Relaxed structures: F-43m GaAs(110) on C2/m Ga2O3(100)

3 cells of GaAs(110) on 4 of Ga2O3(100), with [001] along [001]; the film is strained by +2.8% and +1.5% in the plane and −1.1% along its normal. The learned potential PET-MAD placed the film on the substrate, for up to three pairs of terminations. DFT then relaxed up to 6 Å on each side of the interface, with the rest of the substrate held and the rest of the film rigid, and the same atoms of each slab alone.

The interface (36 As, 100 Ga and 96 O atoms), relaxed in r2SCAN+rVV10:
232
Lattice="0 5.807 0 -12.1587 0 0 0 0 60.48" pbc="T T F"
O -10.641 1.219 7.177
O -7.601 1.219 7.177
O -4.562 1.219 7.177
O -1.522 1.219 7.177
O -10.639 4.522 7.196
O -7.599 4.522 7.196
O -4.56 4.522 7.196
O -1.52 4.522 7.196
Ga -9.121 5.777 7.454
Ga -6.081 5.777 7.454
Ga -3.042 5.777 7.454
Ga -0.002 5.777 7.454
Ga -10.639 2.866 8.055
Ga -7.6 2.866 8.055
Ga -4.56 2.866 8.055
Ga -1.52 2.866 8.055
O -9.12 2.854 9.117
O -6.08 2.854 9.117
O -3.04 2.854 9.117
O 0 2.854 9.117
O -9.119 5.8 9.345
O -6.079 5.8 9.345
O -3.04 5.8 9.345
O 0 5.8 9.345
Ga -10.639 5.769 10.36
Ga -7.599 5.769 10.36
Ga -4.559 5.769 10.36
Ga -1.52 5.769 10.36
Ga -9.121 2.958 11.066
Ga -6.081 2.958 11.066
Ga -3.042 2.958 11.066
Ga -0.002 2.958 11.066
O -10.641 4.153 11.201
O -7.601 4.153 11.201
O -4.561 4.153 11.201
O -1.522 4.153 11.201
O -10.64 1.573 11.27
O -7.6 1.573 11.27
O -4.561 1.573 11.27
O -1.521 1.573 11.27
O -9.119 2.749 13.089
O -6.079 2.749 13.089
O -3.04 2.749 13.089
O 0 2.749 13.089
O -9.119 0.141 13.177
O -6.079 0.141 13.177
O -3.04 0.141 13.177
O 0 0.141 13.177
Ga -10.639 1.353 13.257
Ga -7.599 1.353 13.257
Ga -4.559 1.353 13.257
Ga -1.52 1.353 13.257
Ga -9.119 4.341 14.065
Ga -6.079 4.341 14.065
Ga -3.04 4.341 14.065
Ga 0 4.341 14.065
O -10.639 4.299 15.104
O -7.599 4.299 15.104
O -4.559 4.299 15.104
O -1.52 4.299 15.104
O -10.639 1.485 15.187
O -7.599 1.485 15.187
O -4.559 1.485 15.187
O -1.52 1.485 15.187
Ga -9.119 1.442 16.226
Ga -6.079 1.442 16.226
Ga -3.04 1.442 16.226
Ga 0 1.442 16.226
Ga -10.639 4.431 17.034
Ga -7.599 4.431 17.034
Ga -4.559 4.431 17.034
Ga -1.52 4.431 17.034
O -9.119 5.643 17.114
O -6.079 5.643 17.114
O -3.04 5.643 17.114
O 0 5.643 17.114
O -9.119 3.035 17.202
O -6.079 3.035 17.202
O -3.04 3.035 17.202
O 0 3.035 17.202
O -10.639 4.206 19.03
O -7.599 4.206 19.03
O -4.559 4.206 19.03
O -1.52 4.206 19.03
O -10.639 1.599 19.119
O -7.599 1.599 19.119
O -4.559 1.599 19.119
O -1.52 1.599 19.119
Ga -9.119 2.811 19.198
Ga -6.079 2.811 19.198
Ga -3.04 2.811 19.198
Ga 0 2.811 19.198
Ga -10.639 5.799 20.006
Ga -7.599 5.799 20.006
Ga -4.559 5.799 20.006
Ga -1.52 5.799 20.006
O -9.119 5.756 21.045
O -6.079 5.756 21.045
O -3.04 5.756 21.045
O 0 5.756 21.045
O -9.119 2.943 21.129
O -6.079 2.943 21.129
O -3.04 2.943 21.129
O 0 2.943 21.129
Ga -10.639 2.9 22.168
Ga -7.599 2.9 22.168
Ga -4.559 2.9 22.168
Ga -1.52 2.9 22.168
Ga -9.119 0.081 22.975
Ga -6.079 0.081 22.975
Ga -3.04 0.081 22.975
Ga 0 0.081 22.975
O -10.639 1.293 23.055
O -7.599 1.293 23.055
O -4.559 1.293 23.055
O -1.52 1.293 23.055
O -10.639 4.492 23.143
O -7.599 4.492 23.143
O -4.559 4.492 23.143
O -1.52 4.492 23.143
O -9.161 5.647 24.936
O -6.037 5.647 24.936
O -9.156 3.051 24.972
O -6.043 3.051 24.972
O -2.997 5.683 25.018
O -0.043 5.683 25.018
O -2.998 3.054 25.101
O -0.041 3.054 25.102
Ga -7.599 4.224 25.08
Ga -10.659 4.258 25.128
Ga -4.539 4.257 25.128
Ga -1.52 4.287 25.198
Ga -9.175 1.449 25.848
Ga -6.024 1.449 25.847
Ga -3.002 1.461 26.025
Ga -0.037 1.461 26.026
O -7.599 1.409 26.752
O -7.6 4.353 26.942
O -10.639 1.463 26.976
O -4.559 1.463 26.975
O -10.655 4.361 27.04
O -4.544 4.361 27.039
O -1.52 1.483 27.166
O -1.52 4.34 27.245
Ga -9.091 4.305 28.01
Ga -6.108 4.305 28.009
Ga -12.082 4.373 28.189
Ga -3.117 4.374 28.189
Ga -7.599 1.367 28.619
O -9.037 0.104 28.886
O -6.161 0.104 28.885
Ga -10.481 1.415 28.918
Ga -4.718 1.415 28.915
O -8.992 2.696 28.876
O -6.206 2.696 28.874
O -12.035 0.204 29.06
O -3.164 0.205 29.06
Ga -1.52 1.146 29.107
O -11.766 2.994 29.394
O -3.436 2.995 29.394
Ga -11.644 3.017 31.388
Ga -3.561 3.016 31.387
As -9.686 1.608 31.469
As -5.52 1.608 31.468
As -1.523 1.733 31.482
Ga -7.603 2.792 31.794
As -11.675 4.598 33.28
As -3.531 4.598 33.279
Ga -9.679 0.194 33.409
Ga -5.528 0.195 33.409
Ga -1.524 0.187 33.358
As -7.603 4.634 33.364
As -9.637 1.684 35.346
As -5.57 1.684 35.346
As -1.524 1.676 35.311
Ga -11.666 3.114 35.281
Ga -7.604 3.101 35.323
Ga -3.542 3.114 35.28
Ga -9.63 0.204 37.286
Ga -5.577 0.204 37.286
Ga -1.524 0.204 37.286
As -11.656 4.575 37.286
As -7.604 4.575 37.286
As -3.551 4.575 37.286
As -9.63 1.672 39.262
As -5.577 1.672 39.262
As -1.524 1.672 39.262
Ga -11.656 3.108 39.262
Ga -7.603 3.108 39.262
Ga -3.55 3.108 39.262
Ga -9.63 0.204 41.238
Ga -5.577 0.204 41.238
Ga -1.524 0.204 41.238
As -11.656 4.575 41.238
As -7.604 4.575 41.238
As -3.551 4.575 41.238
As -9.63 1.672 43.215
As -5.577 1.672 43.215
As -1.524 1.672 43.215
Ga -11.656 3.108 43.215
Ga -7.603 3.108 43.215
Ga -3.55 3.108 43.215
Ga -9.63 0.204 45.191
Ga -5.577 0.204 45.191
Ga -1.524 0.204 45.191
As -11.656 4.575 45.191
As -7.604 4.575 45.191
As -3.551 4.575 45.191
As -9.63 1.672 47.167
As -5.577 1.672 47.167
As -1.524 1.672 47.167
Ga -11.656 3.108 47.167
Ga -7.603 3.108 47.167
Ga -3.55 3.108 47.167
Ga -9.629 0.191 49.131
Ga -5.576 0.191 49.131
Ga -1.523 0.191 49.131
As -11.657 4.551 49.154
As -7.604 4.551 49.154
As -3.551 4.551 49.154
As -9.632 1.689 51.112
As -5.579 1.689 51.112
As -1.526 1.689 51.112
Ga -11.657 3.12 51.193
Ga -7.604 3.12 51.193
Ga -3.551 3.12 51.193
Ga -9.637 5.61 52.645
Ga -5.584 5.61 52.645
Ga -1.531 5.61 52.645
As -11.664 4.42 53.3
As -7.611 4.42 53.3
As -3.558 4.42 53.3

The strained slab of F-43m GaAs(110) alone (36 As and 36 Ga atoms), relaxed in r2SCAN+rVV10:
72
Lattice="0 5.807 0 -12.1587 0 0 0 0 35.84" pbc="T T F"
As -9.64 1.513 6.849
As -5.587 1.511 6.846
As -1.535 1.512 6.847
Ga -11.667 2.704 7.505
Ga -7.613 2.704 7.502
Ga -3.56 2.704 7.504
Ga -9.633 0.214 8.955
Ga -5.579 0.215 8.954
Ga -1.528 0.216 8.955
As -11.662 4.589 9.036
As -7.607 4.59 9.032
As -3.555 4.589 9.034
As -9.632 1.649 10.992
As -5.58 1.649 10.992
As -1.526 1.649 10.993
Ga -11.658 3.096 11.016
Ga -7.604 3.096 11.014
Ga -3.553 3.097 11.015
Ga -9.633 0.203 12.979
Ga -5.58 0.203 12.979
Ga -1.527 0.203 12.979
As -11.659 4.574 12.979
As -7.606 4.574 12.979
As -3.553 4.574 12.979
As -9.633 1.671 14.955
As -5.58 1.671 14.955
As -1.527 1.671 14.955
Ga -11.659 3.106 14.955
Ga -7.606 3.106 14.955
Ga -3.553 3.106 14.955
Ga -9.633 0.203 16.932
Ga -5.58 0.203 16.932
Ga -1.527 0.203 16.932
As -11.659 4.574 16.932
As -7.606 4.574 16.932
As -3.553 4.574 16.932
As -9.633 1.671 18.908
As -5.58 1.671 18.908
As -1.527 1.671 18.908
Ga -11.659 3.106 18.908
Ga -7.606 3.106 18.908
Ga -3.553 3.106 18.908
Ga -9.633 0.203 20.884
Ga -5.58 0.203 20.884
Ga -1.527 0.203 20.884
As -11.659 4.574 20.884
As -7.606 4.574 20.884
As -3.553 4.574 20.884
As -9.633 1.671 22.861
As -5.58 1.671 22.861
As -1.527 1.671 22.861
Ga -11.659 3.106 22.861
Ga -7.606 3.106 22.861
Ga -3.553 3.106 22.861
Ga -9.632 0.19 24.824
Ga -5.579 0.19 24.824
Ga -1.526 0.19 24.824
As -11.659 4.55 24.847
As -7.606 4.55 24.847
As -3.554 4.55 24.847
As -9.635 1.687 26.805
As -5.582 1.687 26.805
As -1.529 1.687 26.805
Ga -11.659 3.119 26.886
Ga -7.606 3.119 26.886
Ga -3.553 3.119 26.886
Ga -9.639 5.609 28.338
Ga -5.587 5.609 28.338
Ga -1.534 5.609 28.338
As -11.667 4.419 28.994
As -7.614 4.419 28.994
As -3.561 4.419 28.994
